Relaxed surfaces of Ge3S8Si (C2)

Miller indices refer to the conventional cell with roughly a = 9.8 Å, b = 9.8 Å, c = 12.3 Å, beta = 101.5°. A slab's termination, or an adsorbate's site, needn't be the most stable one. Unless it was free, the lattice is the bulk crystal's, which may come from another functional.

A (001) slab (6 Ge, 16 S and 2 Si atoms), relaxed in r2SCAN+rVV10 with the first 8 atoms held:
24
Lattice="6.9323 0 0 0.0081 6.9323 0 0 0 25.1999" pbc="T T F"
Ge 4.8 2.173 10.735
Si 1.271 2.173 10.776
S 2.994 2.122 12.068
S 6.546 2.158 12.148
S 1.312 5.631 12.914
S 4.771 5.635 12.974
Ge 3.017 5.632 14.349
Ge 6.533 5.633 14.341
S 6.578 2.171 6.955
S 6.615 5.725 7.037
Si 6.547 0.515 8.327
Ge 6.552 3.916 8.367
S 4.738 0.379 9.43
S 4.683 4.035 9.541
S 1.35 0.431 9.555
S 1.416 3.974 9.659
S 3.132 0.529 15.589
S 6.401 0.53 15.583
S 3.138 3.801 15.587
S 6.407 3.805 15.583
Ge 1.298 0.407 16.819
Ge 1.304 3.925 16.817
S 1.297 2.167 18.185
S 1.305 5.632 18.252

A (101) slab (24 Ge, 64 S and 8 Si atoms), relaxed in r2SCAN+rVV10:
96
Lattice="9.798 0 0 0 17.2513 0 0 0 31.0886" pbc="T T F"
S 9.568 12.388 6.922
S 2.856 1.824 8.405
S 2.896 5.562 8.491
S 1.844 13.997 8.547
S 2.043 10.359 8.581
Si 0.724 12.046 8.637
Ge 3.871 3.718 8.803
S 5.564 3.594 10.167
S 0.545 17.247 10.182
Ge 1.663 1.923 10.346
S 0.346 3.678 10.374
S 4.42 8.588 10.394
S 9.235 12.067 10.363
Ge 2.872 13.704 10.407
Ge 1.65 5.506 10.544
S 0.598 7.275 10.456
Ge 3.153 10.425 10.486
S 4.508 12.251 10.501
S 7.866 1.814 11.915
S 7.89 15.356 11.886
Ge 4.246 3.544 12.033
S 6.791 6.8 11.981
S 6.793 10.367 11.99
Ge 9.095 17.229 12.034
S 3.056 1.673 12.055
Si 0.647 12.075 12.1
Si 5.635 8.598 12.153
S 3.107 5.409 12.251
S 1.921 10.391 12.328
S 1.757 13.924 12.307
S 0.704 0.003 13.747
S 5.483 13.653 13.731
Ge 6.713 1.712 13.797
S 9.261 5.05 13.804
Ge 8.034 6.924 13.839
S 4.334 8.612 13.84
Ge 7.994 10.327 13.847
Ge 6.707 15.515 13.777
S 5.314 17.242 13.806
S 5.522 3.59 13.854
S 9.422 8.643 13.857
S 9.223 12.193 13.866
S 1.848 3.296 15.382
S 1.9 6.872 15.402
S 3.038 11.869 15.438
Ge 9.145 0.011 15.503
Si 0.714 5.116 15.548
Si 5.613 8.63 15.54
S 3.037 15.588 15.476
Ge 4.246 13.735 15.586
S 7.936 15.409 15.612
S 7.937 1.877 15.65
S 6.799 6.873 15.686
S 6.747 10.45 15.706
S 4.324 1.553 17.223
Ge 3.095 3.418 17.242
S 4.523 5.103 17.232
S 9.233 5.134 17.249
Ge 3.135 6.822 17.249
S 0.623 10.155 17.235
S 4.362 8.696 17.285
Ge 1.814 12.034 17.291
S 5.603 13.743 17.342
S 0.415 13.755 17.283
Ge 1.808 15.482 17.311
S 0.584 0.092 17.358
S 6.82 3.355 18.761
S 8.006 8.337 18.838
S 6.656 17.073 18.781
Si 0.736 5.147 18.936
Si 5.546 1.671 18.989
S 7.955 12.073 19.033
S 1.894 3.379 19.099
S 1.892 6.945 19.107
Ge 9.144 10.202 19.056
Ge 4.196 13.768 19.055
S 2.967 11.932 19.173
S 2.991 15.641 19.202
Ge 6.549 8.24 20.544
S 9.406 1.495 20.588
Ge 8.052 3.321 20.603
S 5.497 6.471 20.633
Ge 7.771 0.042 20.681
S 4.336 1.678 20.726
S 9.319 5.157 20.695
S 5.245 10.067 20.715
Ge 6.561 11.823 20.742
S 0.665 10.152 20.921
S 5.444 13.75 20.907
Ge 8.77 10.028 22.286
Si 5.623 1.699 22.452
S 6.942 3.386 22.508
S 6.743 17 22.541
S 7.795 8.184 22.598
S 7.755 11.921 22.684
S 4.669 1.357 24.167

A (112) slab (18 Ge, 48 S and 6 Si atoms), relaxed in r2SCAN+rVV10 with the first 32 atoms held:
72
Lattice="6.9323 0 0 -1.7997 19.7578 0 0 0 28.4761" pbc="T T F"
S 0.527 3.012 11.698
S 3.793 3.007 11.697
S 5.508 12.256 12.053
S 2.243 12.371 12.094
Si 5.653 10.145 12.261
Ge 2.124 10.17 12.293
S 2.161 6.055 12.639
S 5.62 6.088 12.69
S 3.833 17.095 12.7
Ge 3.833 19.322 12.785
Ge 0.379 12.999 13.107
S 0.325 15.243 13.059
S 0.531 0.421 13.691
S 3.8 0.418 13.687
S 5.574 9.516 14.296
S 2.181 9.529 14.415
S 3.841 14.392 14.86
Ge 3.836 16.621 14.878
Si 0.383 10.329 15.218
S 0.366 12.48 15.292
S 0.387 3.806 15.417
S 3.939 3.826 15.503
Ge -1.392 19.487 15.791
Ge 2.124 19.481 15.785
S -1.264 17.281 15.931
S 2.001 17.275 15.93
S 5.516 6.766 16.286
S 2.251 6.881 16.327
Ge 2.132 4.68 16.527
Si 5.662 4.655 16.494
S 2.169 0.565 16.873
S 5.628 0.599 16.923
S 0.34 15.073 6.902
S 3.9 15.088 6.989
S -1.453 17.967 7.921
Si -1.31 15.85 8.04
S 2.171 18.111 7.959
Ge 2.083 15.89 8.058
S 5.625 2.792 8.482
Ge 5.626 5.019 8.558
Ge 0.328 18.624 9.101
S 0.512 5.922 9.431
S 3.805 5.922 9.427
S 5.543 15.076 10.024
S 2.153 15.085 10.122
S 5.634 0.118 10.628
Ge 5.628 2.34 10.668
Si 0.357 15.821 10.997
S 0.377 9.3 11.176
S 0.362 17.943 11.228
S 3.931 9.319 11.265
Ge 3.917 5.218 11.546
Ge 0.398 5.224 11.553
S 3.85 11.578 16.773
Ge 3.844 13.769 17.018
Ge 0.382 7.544 17.349
S 0.339 9.781 17.276
S -1.267 14.565 18.005
S 2.018 14.56 18.002
S 5.594 4.078 18.535
S 2.179 4.096 18.665
S 3.855 8.656 18.75
Ge 3.844 10.796 18.87
Si 0.387 4.927 19.519
S 0.372 7.092 19.508
S 2.03 11.432 20.03
S 5.654 11.435 20.038
Ge 2.137 13.644 20.034
Ge 5.547 13.646 20.036
S 0.376 14.418 21.161
S 3.84 14.456 21.221
S 0.348 4.369 21.474

A (111) slab (24 Ge, 64 S and 8 Si atoms), relaxed in r2SCAN+rVV10 with the first 30 atoms held:
96
Lattice="13.8646 0 0 -1.7915 14.8829 0 0 0 25.2129" pbc="T T F"
S 5.582 5.144 10.635
S 12.515 5.144 10.635
S 2.19 5.19 10.746
S 9.122 5.19 10.746
Si 0.391 6.186 11.288
Si 7.323 6.186 11.288
Ge 3.849 10.056 12.018
Ge 10.782 10.056 12.018
S 3.849 7.897 12.57
S 10.781 7.897 12.57
S -1.253 11.135 12.643
S 2.017 11.132 12.64
S 5.679 11.135 12.643
S 8.949 11.132 12.64
S 5.524 3.074 13.326
S 12.456 3.074 13.326
S 2.259 3.196 13.333
S 9.192 3.196 13.333
S -1.397 14.871 13.334
S 5.536 14.871 13.334
S 3.947 0.032 13.411
S 10.879 0.032 13.411
S 0.342 6.224 13.441
S 7.274 6.224 13.441
Ge 2.14 1.143 14.15
Si 5.67 1.11 14.126
Ge 9.072 1.143 14.15
Si 12.602 1.11 14.126
Ge 0.395 4.086 14.125
Ge 7.327 4.086 14.125
S -0.995 14.192 6.169
S 0.917 13.512 6.567
S 12.056 10.501 6.884
S 4.098 12.663 7.249
S 8.627 0.491 7.413
S 11.914 0.705 7.614
S 7.473 10.268 7.562
S 0.386 4.154 7.691
S 7.258 4.182 7.682
S 3.907 4.348 7.696
S 12.35 7.139 7.671
S 9.151 7.294 7.678
S 2.103 7.448 7.721
S 10.838 4.099 7.806
S 5.523 7.355 7.803
S -0.009 10.362 7.853
Ge 12.017 14.594 8.181
S 5.103 1.101 8.319
Ge 4.995 14.496 8.256
Ge 9.051 5.25 8.523
Si 12.562 5.196 8.504
Si 5.637 5.337 8.504
Ge 2.093 5.373 8.526
Ge 1.521 14.61 8.456
Ge 0.189 8.212 8.574
Ge 7.396 8.252 8.623
Ge 10.801 11.247 8.633
S 8.538 11.676 8.619
Ge 8.452 14.621 8.9
S 1.568 0.931 9.168
Ge 3.725 12.219 9.407
S 11.718 12.955 9.705
S 3.89 10.037 9.802
S 10.903 9.457 9.913
S 1.756 13.031 10.028
S 5.376 13.49 10.22
S 0.34 8.259 10.806
S 7.35 8.291 10.847
Ge 10.774 8.045 14.777
Ge 3.849 8.059 14.79
Ge 2.121 11.092 14.854
Ge 12.488 11.103 14.857
Ge 9.091 11.221 14.852
Ge 5.551 11.251 14.855
S 8.892 9.097 15.496
S 2.013 9.025 15.614
S 5.677 9.141 15.58
S 0.379 12.242 15.622
S 7.328 12.369 15.601
S 12.535 9.064 15.696
S 3.802 12.314 15.698
S 10.807 12.33 15.692
S 10.497 6.287 16.015
S 4.243 6.411 16.146
S 5.556 0.985 16.271
S 12.505 1.091 16.256
S 0.369 4.245 16.336
S 2.156 1.136 16.382
S 9.122 1.062 16.401
S 7.277 4.106 16.352
Si 7.311 2.053 16.688
Si 0.376 2.182 16.869
S 7.737 6.717 17.712
Ge 9.705 7.85 17.704
Ge 4.532 8.239 17.78
S 6.469 7.814 18.916
